Relaxed point defects in AgSiZnLiO4 (I-4)

Each is one defect in a periodic cell, named by the atoms that it adds and removes. Nearby atoms may have rearranged, and its site needn't be the most stable one. Unless it was free, the lattice is the bulk crystal's, which may come from another functional.

Li in place of one O atom (Ag8Li9O31Si8Zn8, charge +3), loosely relaxed in r2SCAN:
64
Lattice="-9.6962 0 0 0 -9.6962 0 -4.8481 -4.8481 7.7845" pbc="T T T"
Si -2.346 -7.323 0.031
Si -7.249 -7.272 0.073
Si -7.313 -2.315 0.076
Ag -4.842 -4.825 0.168
O -6.288 -8.192 1.026
O -1.28 -8.172 1.004
O -3.278 -6.396 1
O -6.378 -3.254 1.035
O -1.446 -3.304 0.992
O -3.326 -1.499 0.982
O -8.245 -1.323 1.033
O -8.169 -6.344 1.073
Li -9.549 -9.479 1.579
Zn -9.894 -6.721 1.694
Li -6.832 -9.857 1.768
Li -2.505 -9.671 1.926
Zn -9.643 -2.471 1.897
Zn -4.778 -2.466 1.921
Zn -4.787 -7.254 1.965
Li -7.229 -4.798 1.993
Li -2.477 -4.754 1.969
O -10.424 -10.473 2.836
O -5.667 -10.715 2.932
O -3.91 -8.743 2.932
O -5.686 -5.751 2.866
O -8.775 -3.873 2.93
O -10.737 -5.646 2.984
O -3.839 -3.796 3.021
Ag -7.241 -12.083 3.853
Si -4.822 -9.703 3.885
Ag -12.086 -7.291 3.91
Si -9.705 -4.781 3.915
Si -4.801 -4.813 3.875
Ag -7.238 -7.236 3.956
Ag -12.036 -12.026 4.166
Si -10.114 -10.155 4.373
O -5.865 -8.824 4.809
O -8.784 -5.801 4.812
O -5.804 -3.946 4.847
O -3.853 -10.562 4.911
O -3.862 -5.74 4.86
O -10.589 -3.841 4.937
O -8.813 -10.759 5.042
O -10.754 -8.865 5.034
Li -4.87 -12.084 5.777
Li -4.856 -7.294 5.758
Zn -7.315 -4.862 5.756
Zn -12.068 -4.842 5.826
Zn -7.29 -9.719 5.89
Li -9.717 -7.292 5.909
Li -9.629 -12.259 6.124
Zn -12.288 -9.641 6.146
O -6.395 -6.38 6.721
O -13.002 -13.042 6.849
O -6.321 -11.212 6.801
O -8.194 -8.264 6.846
O -11.227 -6.287 6.842
O -8.094 -13.169 6.901
O -11.205 -11.133 6.887
O -13.144 -8.097 6.933
Ag -4.87 -4.88 7.085
Ag -4.95 -9.643 7.661
Si -7.266 -7.28 7.779
Ag -9.661 -4.895 7.772

Li in place of one O atom (Ag8Li9O31Si8Zn8, charge +2, atomic moments summing to 0.6 μB), loosely relaxed in r2SCAN:
64
Lattice="-9.6962 0 0 0 -9.6962 0 -4.8481 -4.8481 7.7845" pbc="T T T"
Si -2.362 -7.298 0.005
Si -7.292 -2.354 0.049
Ag -4.823 -4.814 0.137
Si -7.269 -7.299 0.172
O -1.28 -8.145 0.949
O -3.289 -6.406 1.012
O -6.368 -3.264 1.047
O -1.427 -3.287 0.968
O -3.318 -1.487 0.965
O -8.218 -1.342 0.978
O -6.32 -8.233 1.133
O -8.205 -6.403 1.193
Li -9.401 -9.318 1.516
Li -6.834 -9.932 1.796
Zn -9.971 -6.71 1.753
Li -2.427 -9.663 1.926
Zn -4.764 -2.46 1.913
Zn -9.665 -2.383 1.929
Zn -4.768 -7.279 2.001
Li -7.239 -4.78 2.013
Li -2.479 -4.734 1.956
O -10.284 -10.301 2.703
O -5.661 -5.742 2.865
O -8.817 -3.852 2.924
O -5.656 -10.745 2.952
O -3.895 -8.778 2.953
O -10.789 -5.605 3.02
O -3.827 -3.783 3.031
Ag -7.306 -7.281 3.799
Ag -7.277 -12.074 3.908
Si -4.833 -9.717 3.912
Si -9.717 -4.767 3.935
Si -4.788 -4.805 3.882
Ag -12.07 -7.324 3.974
Ag -12.016 -12.002 4.079
Si -10.212 -10.237 4.32
O -5.906 -8.793 4.758
O -8.755 -5.814 4.762
O -5.799 -3.942 4.849
O -3.85 -5.733 4.865
O -8.833 -10.739 4.999
O -3.946 -10.561 5.002
O -10.707 -8.855 5.006
O -10.559 -3.891 5.028
Li -4.872 -7.333 5.739
Zn -7.328 -4.86 5.74
Li -4.874 -12.086 5.823
Zn -7.339 -9.705 5.813
Li -9.697 -7.323 5.862
Zn -12.064 -4.836 5.857
Li -9.67 -12.205 6.102
Zn -12.218 -9.706 6.082
O -6.413 -6.39 6.681
O -6.358 -11.165 6.786
O -8.197 -8.262 6.846
O -11.196 -6.317 6.83
O -13.015 -13.069 6.94
O -8.111 -13.15 6.878
O -13.102 -8.15 6.9
O -11.216 -11.146 7.04
Ag -4.872 -4.941 7.087
Ag -4.916 -9.662 7.684
Si -7.263 -7.277 7.764
Ag -9.672 -4.872 7.767

Li in place of one Si atom (Ag8Li9O32Si7Zn8, charge -3), relaxed in r2SCAN:
64
Lattice="-9.6962 0 0 0 -9.6962 0 -4.8481 -4.8481 7.7845" pbc="T T T"
Si -2.444 -7.244 0.011
Si -7.26 -2.453 0.015
Ag -9.694 -9.695 0.33
O -6.29 -8.165 0.93
O -8.207 -6.327 0.94
O -3.434 -6.312 0.935
O -6.268 -3.384 0.94
O -1.489 -3.364 0.943
O -3.41 -1.531 0.936
O -1.555 -8.123 1.05
O -8.151 -1.58 1.056
Zn -4.858 -7.253 1.937
Li -7.278 -4.859 1.914
Li -2.43 -4.839 1.911
Zn -4.846 -2.44 1.938
Li -7.276 -9.721 1.962
Li -2.424 -9.67 1.971
Zn -9.698 -7.317 2.043
Zn -9.706 -2.375 2.053
O -10.764 -10.678 2.696
O -8.643 -8.721 2.665
O -5.726 -10.658 2.918
O -3.966 -8.721 2.923
O -10.623 -5.767 2.885
O -5.774 -5.797 2.93
O -8.774 -3.93 2.888
O -3.93 -3.904 2.927
Ag -2.368 -12.035 3.777
Ag -7.351 -7.377 3.775
Li -9.702 -9.699 3.887
Si -4.848 -9.691 3.906
Si -9.698 -4.85 3.876
Si -4.852 -4.849 3.888
Ag -7.371 -12.047 4.001
Ag -12.021 -7.34 4.021
O -5.797 -3.924 4.848
O -3.932 -10.616 4.899
O -5.769 -8.767 4.895
O -3.904 -5.769 4.851
O -8.727 -5.73 4.862
O -10.665 -3.971 4.865
O -8.714 -10.755 5.108
O -10.667 -8.638 5.108
Zn -12.071 -9.692 5.734
Zn -7.318 -9.698 5.739
Li -9.728 -12.118 5.813
Li -9.672 -7.269 5.823
Zn -12.142 -4.853 5.845
Zn -7.253 -4.841 5.843
Li -4.865 -12.119 5.867
Li -4.843 -7.269 5.869
O -11.273 -11.246 6.731
O -8.118 -8.144 6.734
O -13.084 -13.124 6.842
O -8.165 -13.105 6.846
O -6.329 -11.186 6.844
O -13.064 -8.205 6.841
O -6.311 -6.262 6.847
O -11.232 -6.284 6.856
Ag -9.697 -9.695 7.449
Si -12.152 -12.136 7.768
Ag -4.849 -9.694 7.782
Si -7.244 -7.251 7.772
Ag -9.694 -4.847 7.782

Li in place of one Si atom (Ag8Li9O32Si7Zn8, charge -2, atomic moments summing to 0.9 μB), relaxed in r2SCAN:
64
Lattice="-9.6962 0 0 0 -9.6962 0 -4.8481 -4.8481 7.7845" pbc="T T T"
Si -7.311 -7.289 -0.001
Si -7.256 -2.459 0.007
Si -2.39 -2.403 0.004
Ag -9.691 -9.702 0.41
O -6.294 -8.161 0.948
O -3.44 -6.294 0.895
O -6.259 -3.403 0.915
O -3.412 -1.534 0.946
O -1.554 -8.109 1.036
O -8.214 -6.323 0.956
O -1.491 -3.37 0.964
O -8.144 -1.593 1.062
Zn -4.834 -7.245 1.916
Li -7.266 -4.858 1.919
Li -2.445 -4.845 1.916
Zn -4.86 -2.448 1.93
Li -7.27 -9.716 1.96
Li -2.433 -9.665 1.956
Zn -9.705 -7.292 2.021
Zn -9.703 -2.401 2.04
O -10.749 -10.68 2.688
O -8.662 -8.709 2.68
O -5.741 -10.657 2.915
O -3.946 -8.716 2.92
O -10.631 -5.784 2.924
O -5.765 -5.807 2.927
O -8.773 -3.92 2.926
O -3.932 -3.893 2.933
Ag -7.346 -7.359 3.75
Ag -2.362 -2.341 3.757
Li -9.699 -9.692 3.89
Si -4.845 -9.688 3.887
Si -9.702 -4.853 3.902
Si -4.852 -4.85 3.887
Ag -7.367 -12.041 4.007
Ag -12.023 -7.346 4.053
O -3.895 -5.768 4.846
O -5.811 -3.931 4.841
O -3.924 -10.622 4.87
O -5.774 -8.76 4.865
O -8.726 -5.744 4.873
O -10.673 -3.963 4.875
O -8.707 -10.738 5.107
O -10.668 -8.663 5.121
Li -9.734 -12.132 5.819
Zn -12.108 -9.699 5.755
Zn -7.283 -9.689 5.754
Li -9.665 -7.256 5.832
Li -4.859 -12.136 5.861
Li -4.847 -7.257 5.867
Zn -7.243 -4.863 5.857
Zn -12.156 -4.839 5.862
O -11.286 -11.248 6.737
O -8.102 -8.144 6.736
O -8.161 -13.103 6.823
O -6.324 -11.184 6.817
O -13.069 -8.208 6.831
O -11.237 -6.288 6.844
O -13.099 -13.129 6.87
O -6.293 -6.261 6.877
Ag -9.701 -9.689 7.337
Ag -9.696 -14.538 7.777
Si -7.293 -12.086 7.773
Ag -4.857 -9.694 7.783

Ag in place of one O atom (Ag9Li8O31Si8Zn8, charge +1), loosely relaxed in r2SCAN:
64
Lattice="-9.6962 0 0 0 -9.6962 0 -4.8481 -4.8481 7.7845" pbc="T T T"
Si -7.322 -7.279 0.014
Si -2.408 -7.221 0.016
Ag -9.662 -4.808 0.033
Si -7.307 -2.503 0.034
Si -2.403 -2.428 0.023
Ag -9.708 -9.697 0.115
O -6.378 -8.26 0.972
O -1.488 -8.149 1.011
O -8.242 -6.359 1.015
O -3.397 -6.357 0.991
O -6.351 -3.399 1.013
O -1.465 -3.338 1.01
O -8.255 -1.596 1.028
O -3.378 -1.546 1.007
Li -6.463 -10.192 1.163
Zn -4.876 -7.282 1.943
Li -2.434 -9.685 1.98
Zn -9.778 -7.167 2.007
Li -7.29 -4.879 2.036
Li -2.426 -4.857 1.967
Zn -4.795 -2.553 1.958
Zn -9.735 -2.451 2.044
Ag -8.097 -9.013 2.428
O -5.698 -10.687 2.831
O -3.945 -8.748 2.885
O -3.902 -3.978 2.931
O -10.641 -10.632 2.991
O -5.771 -5.855 2.967
O -10.642 -5.748 3.015
O -8.792 -3.884 3.034
Ag -7.299 -11.982 3.859
Si -4.847 -9.711 3.852
Ag -2.463 -7.284 3.912
Si -4.85 -4.883 3.913
Ag -12.135 -2.465 3.93
Si -9.75 -9.717 4.022
Si -9.724 -4.815 4.002
Ag -7.357 -7.198 4.126
O -3.92 -10.621 4.848
O -5.821 -8.81 4.816
O -5.796 -3.903 4.824
O -10.679 -8.747 4.945
O -3.924 -5.776 4.931
O -8.825 -10.626 5.02
O -8.787 -5.714 5.01
O -10.681 -3.93 4.991
Li -4.876 -12.111 5.835
Zn -12.153 -9.757 5.843
Li -4.852 -7.29 5.84
Zn -7.184 -4.806 5.839
Li -9.73 -12.123 5.915
Zn -7.263 -9.7 5.851
Li -9.72 -7.273 5.925
Zn -12.174 -4.863 5.896
O -13.093 -13.063 6.828
O -8.117 -12.984 6.75
O -13.016 -8.222 6.759
O -8.158 -8.21 6.814
O -6.343 -6.306 6.842
O -11.232 -11.184 6.858
O -6.322 -11.113 6.86
O -11.22 -6.245 7.025
Ag -9.402 -4.861 7.568
Ag -9.686 -9.691 7.777

Ag in place of one O atom (Ag9Li8O31Si8Zn8, charge +2, atomic moments summing to 0.8 μB), loosely relaxed in r2SCAN:
64
Lattice="-9.6962 0 0 0 -9.6962 0 -4.8481 -4.8481 7.7845" pbc="T T T"
Si -7.32 -7.287 0.012
Ag -9.668 -4.801 0.037
Si -7.299 -2.499 0.032
Si -2.399 -2.415 0.026
Ag -9.693 -9.718 0.269
O -6.397 -8.244 1.01
O -1.503 -8.182 0.978
O -8.245 -6.365 1.019
O -3.399 -6.368 0.976
O -6.345 -3.396 1.009
O -1.465 -3.342 1.001
O -8.258 -1.597 1.028
O -3.37 -1.533 1.009
Li -6.507 -10.158 1.195
Zn -4.878 -7.271 1.94
Zn -9.865 -7.062 1.862
Zn -4.793 -2.54 1.949
Li -2.475 -9.703 1.975
Li -7.268 -4.882 2.032
Li -2.451 -4.841 1.953
Zn -9.733 -2.476 2.036
Ag -8.11 -8.88 2.5
O -5.709 -10.686 2.836
O -3.95 -8.744 2.886
O -3.896 -3.957 2.934
O -10.627 -10.645 2.985
O -10.665 -5.751 3.004
O -5.767 -5.846 2.966
O -8.792 -3.903 3.008
Ag -7.281 -12.03 3.811
Si -4.846 -9.717 3.842
Ag -2.475 -7.286 3.864
Si -4.84 -4.874 3.91
Si -9.718 -4.833 3.978
Ag -12.136 -2.47 3.966
Si -9.777 -9.762 4.058
Ag -7.224 -7.183 4.29
O -3.918 -10.614 4.849
O -5.837 -8.815 4.806
O -5.791 -3.903 4.827
O -10.673 -8.746 4.942
O -8.757 -5.762 4.944
O -3.914 -5.775 4.921
O -8.783 -10.63 5.002
O -10.66 -3.947 4.98
Li -4.872 -12.125 5.837
Zn -7.178 -4.792 5.843
Li -9.728 -12.138 5.905
Zn -12.16 -9.748 5.857
Zn -7.253 -9.716 5.896
Li -9.722 -7.286 5.914
Li -4.807 -7.265 5.87
Zn -12.18 -4.857 5.886
O -8.144 -13.002 6.737
O -13.099 -13.083 6.849
O -13.016 -8.225 6.767
O -8.147 -8.198 6.807
O -11.234 -11.189 6.853
O -6.316 -11.138 6.859
O -6.326 -6.283 6.854
O -11.228 -6.24 7.014
Ag -9.438 -4.888 7.522
Si -7.28 -12.086 7.776
Ag -9.686 -9.686 7.77

Zn in place of one O atom (Ag8Li8O31Si8Zn9, charge +2), relaxed in r2SCAN:
64
Lattice="-9.6962 0 0 0 -9.6962 0 -4.8481 -4.8481 7.7845" pbc="T T T"
Si -7.292 -7.271 0.04
Si -2.449 -7.276 0.047
Ag -0.011 -4.799 0.013
Li -7.246 -9.679 0.114
Ag -4.656 -9.69 0.1
Ag -4.842 -4.848 0.057
Si -7.232 -2.409 0.067
Si -2.41 -2.405 0.094
O -6.39 -8.265 1.038
O -8.259 -6.382 1.003
O -3.433 -6.401 1.017
O -6.294 -3.307 1.038
O -1.5 -8.167 1.062
O -1.438 -3.296 1.066
O -3.33 -1.512 1.123
O -8.13 -1.397 1.078
Zn -9.791 -7.161 1.92
Zn -4.894 -7.276 2.049
Li -7.258 -4.86 1.998
Li -2.469 -4.844 1.965
Zn -4.807 -2.467 2.031
Zn -9.693 -2.372 2.021
Li -2.393 -9.655 2.058
Zn -7.407 -9.782 2.504
O -10.653 -5.723 2.922
O -8.751 -3.865 2.899
O -5.732 -10.674 3.019
O -10.447 -10.48 2.952
O -3.939 -8.747 2.968
O -5.865 -5.873 3.006
O -3.949 -3.954 2.981
Ag -7.914 -7.694 3.728
Ag -12.084 -12.056 3.883
Ag -12.085 -7.294 3.903
Si -4.912 -4.905 3.918
Si -9.659 -4.825 3.864
Si -4.825 -9.666 3.985
Ag -7.329 -12.155 4.097
Si -9.62 -9.64 4.084
O -8.703 -5.814 4.776
O -5.846 -8.753 4.878
O -3.941 -5.819 4.886
O -5.806 -3.957 4.913
O -10.573 -3.908 4.876
O -3.868 -10.578 4.95
O -10.613 -8.725 4.999
O -8.736 -10.61 5.055
Zn -12.111 -4.862 5.524
Li -4.913 -7.264 5.848
Zn -7.29 -4.903 5.821
Li -9.702 -12.15 5.944
Li -4.843 -12.143 5.87
Zn -12.109 -9.67 5.943
Zn -7.222 -9.649 5.985
Li -9.7 -7.201 5.969
O -8.15 -13.089 6.815
O -12.965 -13.184 6.864
O -11.217 -11.185 6.875
O -6.348 -11.173 6.892
O -13.024 -8.163 6.893
O -8.189 -8.189 6.911
O -6.377 -6.32 6.863
O -11.24 -6.191 6.906
Ag -5 -14.49 7.739

Zn in place of one O atom (Ag8Li8O31Si8Zn9, charge -2), loosely relaxed in r2SCAN:
64
Lattice="-9.6962 0 0 0 -9.6962 0 -4.8481 -4.8481 7.7845" pbc="T T T"
Si -2.478 -7.249 0.032
Si -7.006 -2.25 0.013
Ag -9.714 -4.715 0.117
Ag -0.213 -0.186 0.112
O -6.114 -8.018 0.787
O -8.161 -6.249 0.829
O -7.244 -0.945 0.925
O -3.438 -6.288 0.95
O -6.207 -3.309 0.987
O -1.613 -3.306 0.976
O -3.437 -1.455 0.98
O -1.643 -8.148 1.096
Li -6.084 -9.579 1.8
Zn -9.611 -7.384 1.845
Li -7.291 -4.817 1.94
Li -2.453 -4.845 1.918
Zn -9.935 -2.168 1.949
Zn -4.861 -7.127 2.009
Zn -4.761 -2.463 2.046
Zn -8.569 -9.78 2.146
Li -2.497 -9.713 2.083
O -10.628 -5.804 2.789
O -8.892 -3.829 2.78
O -3.935 -4.009 2.941
O -4.067 -8.71 2.98
O -5.869 -5.811 3.018
O -5.569 -10.784 3.196
O -11.028 -10.779 3.411
Ag -7.727 -7.785 3.527
Ag -7.506 -11.923 3.753
Ag -12.08 -7.264 3.838
Si -9.706 -4.86 3.756
Si -4.909 -4.872 3.943
Si -4.848 -9.631 4.097
Ag -2.748 -12.248 4.232
Si -9.797 -9.977 4.153
O -8.652 -5.78 4.626
O -10.6 -8.739 4.902
O -5.921 -8.699 4.905
O -3.961 -5.795 4.916
O -10.615 -4.043 4.853
O -5.817 -3.858 4.85
O -3.913 -10.37 5.189
O -8.897 -10.706 5.325
Li -9.565 -7.297 5.641
Zn -7.317 -4.81 5.695
Zn -12.13 -4.912 5.848
Li -9.786 -12.261 5.92
Li -4.924 -12.097 5.942
Zn -7.31 -9.691 5.923
Li -4.905 -7.206 5.931
Zn -12.096 -9.454 6.02
O -11.017 -6.459 6.527
O -11.284 -11.165 6.613
O -6.509 -6.315 6.702
O -13.025 -13.114 6.787
O -8.172 -13.058 6.788
O -8.273 -8.192 6.81
O -6.361 -11.154 6.887
O -13.023 -7.961 7.026
Ag -9.63 -4.926 7.418
Si -12.104 -12.086 7.684
Ag -9.807 -9.742 7.704
Si -7.366 -7.228 7.762

Zn in place of one O atom (Ag8Li8O31Si8Zn9, charge -4), loosely relaxed in r2SCAN:
64
Lattice="-9.6962 0 0 0 -9.6962 0 -4.8481 -4.8481 7.7845" pbc="T T T"
Si -7.352 -7.267 0.049
Ag -0.094 -4.867 0.107
O -7.33 -0.862 0.248
Ag -9.658 -9.95 0.49
O -6.135 -8.071 0.816
O -6.217 -3.242 0.892
O -3.287 -1.494 0.885
O -1.444 -8.042 0.965
O -3.388 -6.31 0.971
O -8.194 -6.227 0.997
O -1.462 -3.311 0.999
Li -6.637 -9.671 1.672
Li -2.389 -4.829 1.928
Zn -4.686 -2.438 1.901
Li -2.306 -9.737 2.05
Zn -4.787 -7.247 2.005
Li -7.302 -4.732 1.982
Zn -9.618 -7.352 2.104
Zn -9.811 -2.149 2.162
O -5.438 -10.61 2.817
Zn -8.709 -9.471 2.813
O -3.943 -3.997 2.83
O -10.589 -5.721 2.927
O -8.824 -3.817 2.942
O -3.78 -8.683 2.976
O -5.784 -5.816 2.965
O -11.157 -11.013 3.505
Ag -7.378 -7.536 3.535
Ag -7.505 -11.642 3.644
Si -4.738 -9.635 3.922
Ag -11.917 -7.271 3.944
Si -9.648 -4.825 3.932
Si -4.863 -4.842 3.899
Si -10.129 -10.055 4.385
Ag -2.776 -2.813 4.373
O -8.563 -5.738 4.75
O -5.823 -3.84 4.765
O -5.638 -8.653 4.86
O -3.902 -5.7 4.905
O -4.027 -10.627 5.006
O -10.57 -4.056 5.05
O -11.004 -8.952 5.203
Zn -7.367 -9.699 5.454
Li -9.441 -7.537 5.484
O -9.15 -10.747 5.551
Zn -7.194 -4.807 5.812
Li -5.013 -12.1 5.901
Li -4.808 -7.194 5.852
Li -9.833 -12.325 6.14
Zn -12.138 -4.925 6.093
Zn -12.488 -9.701 6.173
O -10.853 -6.67 6.265
O -6.444 -11.085 6.746
O -8.032 -8.212 6.706
O -11.409 -11.211 6.756
O -6.254 -6.267 6.784
O -13.193 -13.072 6.944
O -8.139 -13.113 6.86
O -13.093 -8.01 6.966
Si -11.79 -7.188 7.506
Ag -9.646 -5.053 7.517
Ag -9.731 -9.716 7.685
Si -7.172 -7.268 7.713
Si -7.278 -12.049 7.768

Zn in place of one O atom (Ag8Li8O31Si8Zn9, charge -1, atomic moments summing to 0.6 μB), loosely relaxed in r2SCAN:
64
Lattice="-9.6962 0 0 0 -9.6962 0 -4.8481 -4.8481 7.7845" pbc="T T T"
Si -2.445 -7.256 0.029
Ag -9.697 -4.72 0.11
Ag -0.176 -0.222 0.071
O -6.123 -8.019 0.827
O -8.196 -6.305 0.902
O -7.225 -0.928 0.903
O -1.552 -8.17 1.044
O -3.399 -6.327 0.984
O -6.216 -3.311 0.976
O -1.625 -3.318 0.971
O -3.448 -1.459 0.966
Li -6.02 -9.6 1.775
Zn -9.661 -7.316 1.894
Li -2.463 -4.843 1.931
Zn -9.934 -2.213 1.909
Li -2.515 -9.701 2.04
Zn -4.854 -7.129 2.028
Li -7.294 -4.827 1.965
Zn -4.763 -2.473 2.033
Zn -8.535 -9.862 2.108
O -10.652 -5.795 2.824
O -8.907 -3.822 2.79
O -4.063 -8.733 2.969
O -5.866 -5.816 3.033
O -3.936 -3.998 2.957
O -5.587 -10.8 3.191
O -10.997 -10.711 3.349
Ag -7.783 -7.851 3.555
Ag -7.465 -11.993 3.727
Si -9.718 -4.847 3.779
Ag -2.436 -7.251 3.87
Si -4.912 -4.866 3.955
Si -9.841 -9.879 4.143
Si -4.853 -9.648 4.086
Ag -2.707 -12.212 4.178
O -8.661 -5.784 4.625
O -10.64 -8.708 4.949
O -5.933 -8.71 4.881
O -3.966 -5.775 4.942
O -10.619 -4.011 4.866
O -5.826 -3.857 4.863
O -8.867 -10.683 5.184
O -3.913 -10.389 5.176
Li -9.572 -7.276 5.664
Zn -7.32 -4.824 5.696
Li -9.773 -12.212 5.911
Li -4.91 -12.095 5.937
Zn -7.308 -9.696 5.927
Li -4.925 -7.215 5.907
Zn -12.133 -4.886 5.856
Zn -12.134 -9.46 6.048
O -11.025 -6.444 6.517
O -11.283 -11.128 6.682
O -6.517 -6.328 6.701
O -13.03 -13.106 6.823
O -8.157 -13.047 6.788
O -8.283 -8.21 6.804
O -6.354 -11.139 6.882
O -13.038 -7.953 7.026
Ag -9.628 -4.91 7.385
Si -12.106 -12.087 7.723
Ag -9.756 -9.754 7.758
Si -7.379 -7.241 7.755
Si -11.852 -7.098 7.782

Zn in place of one Si atom (Ag8Li8O32Si7Zn9, charge -2), relaxed in r2SCAN:
64
Lattice="-9.6962 0 0 0 -9.6962 0 -4.8481 -4.8481 7.7845" pbc="T T T"
Si -2.429 -7.264 0.017
Si -7.273 -2.431 0.021
Ag -9.696 -9.696 0.221
O -6.283 -8.157 0.93
O -8.191 -6.313 0.936
O -3.409 -6.329 0.944
O -6.294 -3.368 0.949
O -1.51 -3.386 0.933
O -3.417 -1.542 0.934
O -1.525 -8.144 1.046
O -8.178 -1.555 1.053
Li -7.252 -9.694 1.926
Li -2.453 -9.698 1.93
Zn -4.848 -7.255 1.94
Li -7.268 -4.852 1.926
Li -2.441 -4.846 1.924
Zn -4.854 -2.443 1.943
Zn -9.683 -7.26 1.97
Zn -9.723 -2.439 1.971
O -10.781 -10.731 2.664
O -8.62 -8.662 2.658
O -5.737 -10.651 2.909
O -3.957 -8.734 2.913
O -10.621 -5.77 2.894
O -5.763 -5.795 2.92
O -8.778 -3.927 2.895
O -3.934 -3.902 2.923
Ag -2.392 -12.067 3.84
Ag -7.312 -7.325 3.831
Ag -7.328 -12.082 3.941
Zn -9.692 -9.7 3.891
Si -4.849 -9.693 3.897
Si -9.7 -4.849 3.885
Si -4.851 -4.848 3.89
Ag -12.068 -7.308 3.962
O -3.929 -10.614 4.891
O -5.771 -8.771 4.887
O -3.905 -5.762 4.862
O -8.739 -5.738 4.871
O -10.657 -3.96 4.872
O -5.797 -3.932 4.857
O -8.659 -10.778 5.124
O -10.728 -8.619 5.12
Zn -12.134 -9.674 5.813
Zn -7.258 -9.713 5.813
Zn -12.141 -4.844 5.842
Zn -7.255 -4.849 5.84
Li -9.699 -12.145 5.854
Li -4.859 -12.129 5.856
Li -4.851 -7.26 5.858
Li -9.7 -7.246 5.855
O -11.251 -11.216 6.737
O -8.144 -8.172 6.734
O -13.066 -13.098 6.833
O -8.158 -13.11 6.848
O -6.313 -11.202 6.85
O -13.081 -8.187 6.848
O -6.329 -6.289 6.838
O -11.239 -6.279 6.855
Ag -9.697 -9.694 7.56
Si -12.13 -12.121 7.765
Ag -4.847 -9.696 7.783
Si -7.267 -7.268 7.765
Ag -9.694 -4.847 7.782

Zn in place of one Si atom (Ag8Li8O32Si7Zn9, charge -1, atomic moments summing to 1 μB), relaxed in r2SCAN:
64
Lattice="-9.6962 0 0 0 -9.6962 0 -4.8481 -4.8481 7.7845" pbc="T T T"
Si -7.274 -2.434 0.014
Si -2.42 -2.425 0
Ag -9.698 -9.696 0.292
O -6.282 -8.154 0.943
O -8.192 -6.303 0.948
O -3.411 -6.321 0.917
O -6.292 -3.374 0.939
O -3.42 -1.542 0.946
O -1.516 -8.142 1.029
O -1.509 -3.392 0.951
O -8.188 -1.554 1.043
Li -7.242 -9.688 1.923
Li -2.464 -9.694 1.928
Zn -4.831 -7.249 1.927
Li -7.259 -4.85 1.932
Li -2.453 -4.851 1.927
Zn -4.863 -2.446 1.94
Zn -9.682 -7.238 1.962
Zn -9.724 -2.457 1.967
O -10.775 -10.735 2.677
O -8.626 -8.651 2.672
O -5.749 -10.651 2.917
O -3.945 -8.728 2.921
O -10.623 -5.782 2.924
O -5.758 -5.801 2.917
O -8.779 -3.914 2.932
O -3.936 -3.897 2.924
Ag -7.304 -7.312 3.814
Ag -2.394 -2.384 3.821
Ag -7.312 -12.089 3.931
Zn -9.69 -9.7 3.887
Si -4.848 -9.69 3.893
Si -9.702 -4.851 3.911
Si -4.851 -4.85 3.887
Ag -12.082 -7.298 3.971
O -3.923 -10.62 4.874
O -5.777 -8.764 4.873
O -8.737 -5.752 4.881
O -3.899 -5.761 4.859
O -10.664 -3.953 4.885
O -5.805 -3.938 4.852
O -8.639 -10.774 5.096
O -10.739 -8.629 5.103
Zn -12.16 -9.678 5.816
Zn -7.232 -9.709 5.821
Li -9.699 -12.161 5.851
Li -4.852 -12.141 5.854
Li -4.854 -7.252 5.862
Li -9.703 -7.232 5.854
Zn -7.246 -4.869 5.851
Zn -12.152 -4.834 5.859
O -8.152 -13.111 6.829
O -11.243 -11.203 6.754
O -6.31 -11.201 6.831
O -13.083 -8.192 6.842
O -8.149 -8.187 6.753
O -11.242 -6.281 6.848
O -13.069 -13.092 6.853
O -6.326 -6.298 6.859
Ag -9.705 -9.687 7.438
Si -12.13 -12.116 7.781
Si -7.277 -12.11 7.783
Ag -4.853 -9.697 7.779
Ag -9.693 -4.844 7.775

Si in place of one O atom (Ag8Li8O31Si9Zn8, charge +2), loosely relaxed in r2SCAN:
64
Lattice="-9.6962 0 0 0 -9.6962 0 -4.8481 -4.8481 7.7845" pbc="T T T"
Si -7.259 -7.282 0.012
Ag -4.891 -4.907 0.002
Si -7.346 -2.453 0.025
Ag -0.083 -9.715 0.117
Si -2.443 -2.393 0.1
Ag -9.662 -4.893 0.171
Li -7.149 -9.738 0.762
O -6.115 -8.157 0.797
O -1.6 -8.256 0.9
O -8.247 -6.481 1.043
O -3.405 -6.369 0.97
O -6.377 -3.356 0.986
O -1.481 -3.329 1.025
O -8.287 -1.546 1.016
O -3.4 -1.52 1.115
Li -7.296 -4.809 1.92
Zn -4.906 -2.509 1.925
Li -2.427 -9.683 1.974
Zn -4.832 -7.284 2.011
Li -2.461 -4.87 1.962
Zn -9.737 -2.4 2.033
Zn -9.843 -7.498 2.099
O -10.644 -5.78 2.859
O -5.77 -5.766 2.886
O -8.814 -3.897 2.933
O -10.583 -10.578 2.997
O -3.865 -8.767 3.039
O -3.961 -3.874 2.953
O -5.817 -10.569 3.061
Si -6.991 -9.291 3.485
Ag -7.606 -7.063 3.464
Si -9.816 -9.318 3.708
Ag -12.069 -2.452 3.819
Si -9.748 -4.866 3.873
Si -4.866 -4.86 3.9
Si -4.647 -9.779 4.012
Ag -12.006 -7.281 3.981
Ag -7.398 -2.593 4.115
O -8.276 -10.041 4.278
O -5.874 -8.979 4.84
O -3.922 -5.824 4.835
O -8.785 -5.773 4.861
O -10.694 -3.988 4.877
O -5.783 -3.975 4.933
O -3.822 -10.714 4.99
O -10.511 -8.834 5.107
Zn -12.178 -4.893 5.766
Zn -7.298 -4.889 5.841
Li -4.823 -12.219 5.946
Zn -12.088 -9.666 5.905
Li -9.698 -7.232 5.937
Li -4.896 -7.2 5.886
Li -9.934 -12.332 5.991
Zn -7.291 -9.636 6.225
O -8.231 -12.976 6.659
O -11.269 -11.164 6.789
O -6.368 -11.168 6.824
O -13.084 -8.212 6.79
O -12.992 -13.203 6.922
O -8.248 -8.171 6.926
O -6.417 -6.317 6.859
O -11.281 -6.222 6.969
Si -7.337 -12.126 7.748
Ag -9.469 -4.883 7.738
